Relaxed surfaces of SnSeS (P3m1)

Miller indices refer to the conventional cell with roughly a = 3.8 Å, c = 6.4 Å. A slab's termination, or an adsorbate's site, needn't be the most stable one. Unless it was free, the lattice is the bulk crystal's, which may come from another functional.

A (0001) slab (3 S, 3 Se and 3 Sn atoms), relaxed in r2SCAN+rVV10 with the first 3 atoms held:
9
Lattice="3.7437 0 0 -1.8719 3.2422 0 0 0 29.515" pbc="T T F"
S 1.872 1.081 13.237
Sn 0 0 14.686
Se 0 2.161 16.278
S 1.872 1.081 7.153
Sn 0 0 8.595
Se 0 2.161 10.188
S 1.872 1.081 19.338
Sn 0 0 20.781
Se 0 2.161 22.374

A (11-20) slab (9 S, 9 Se and 9 Sn atoms), relaxed in r2SCAN+rVV10:
27
Lattice="6.4844 0 0 0 6.0972 0 0 0 29.255" pbc="T T F"
Se 1.994 1.126 6.691
S 4.539 4.718 7.063
Sn 6.478 6.002 7.51
Sn 3.247 6.093 8.827
Se 5.339 1.675 9.01
S 1.167 4.583 9.171
Se 2.148 1.612 10.783
S 4.345 4.735 10.876
Sn 6.474 0.061 10.96
Sn 3.24 0.087 12.726
Se 5.396 1.698 12.756
S 1.084 4.73 12.793
Sn 6.479 0.102 14.627
Se 2.164 1.68 14.627
S 4.322 4.759 14.627
Sn 3.24 0.087 16.529
Se 5.396 1.698 16.499
S 1.084 4.73 16.462
Sn 6.474 0.061 18.295
S 4.345 4.735 18.379
Se 2.148 1.612 18.472
S 1.167 4.583 20.084
Se 5.339 1.675 20.245
Sn 3.247 6.093 20.428
Sn 6.478 6.002 21.745
S 4.539 4.718 22.192
Se 1.994 1.126 22.564

A (01-13) slab (9 S, 9 Se and 9 Sn atoms), relaxed in r2SCAN+rVV10 with the first 11 atoms held:
27
Lattice="3.7437 0 0 -1.8719 11.4796 0 0 0 29.4845" pbc="T T F"
S 1.872 3.808 12.012
Se 0 10.002 12.306
Sn 1.872 8.241 13.081
S 0 6.555 13.734
Se 0 1.269 14.028
Sn 0 10.988 14.803
S 1.872 9.302 15.456
Se 1.872 4.016 15.75
Sn 0 2.255 16.525
S 1.872 0.57 17.178
Se 0 6.763 17.472
Se 1.872 1.507 7.231
Sn 1.872 11.306 8.315
S 0 9.689 8.488
Se 0 4.454 8.839
Sn 1.872 2.73 9.649
S 0 1.099 10.472
Se 1.872 7.236 10.567
Sn 0 5.493 11.363
Sn 1.872 4.991 18.258
S 0 3.301 18.898
Se 1.872 9.534 19.118
Sn 0 7.745 19.962
S 1.872 6.06 20.605
Sn 1.872 10.539 21.521
Se 1.872 0.819 21.682
S 0 8.804 22.274

A (10-13) slab (9 S, 9 Se and 9 Sn atoms), relaxed in r2SCAN+rVV10 with the first 15 atoms held:
27
Lattice="3.7437 0 0 1.8719 11.4796 0 0 0 31.7805" pbc="T T F"
S 3.744 3.875 12.306
Sn 3.744 6.476 12.386
Se 3.744 9.153 12.586
S 1.872 1.128 14.028
Sn 1.872 3.729 14.108
Se 1.872 6.406 14.308
Sn 3.744 0.982 15.83
S 1.872 9.861 15.75
Se 3.744 3.659 16.03
S 3.744 7.114 17.472
Sn 3.744 9.715 17.552
Se 1.872 0.912 17.752
S 1.872 4.367 19.194
Sn 1.872 6.968 19.274
Se 1.872 9.645 19.474
S 3.744 0.73 7.163
Sn 1.872 0.196 8.679
S 3.744 9.168 8.852
S 1.872 6.601 10.605
Se 3.744 0.419 10.683
Sn 1.872 9.207 10.664
S 3.744 1.645 20.684
Sn 3.744 4.178 20.971
Se 3.744 6.85 21.222
Sn 1.872 1.37 22.534
Se 1.872 3.966 22.941
Se 3.744 0.274 23.919
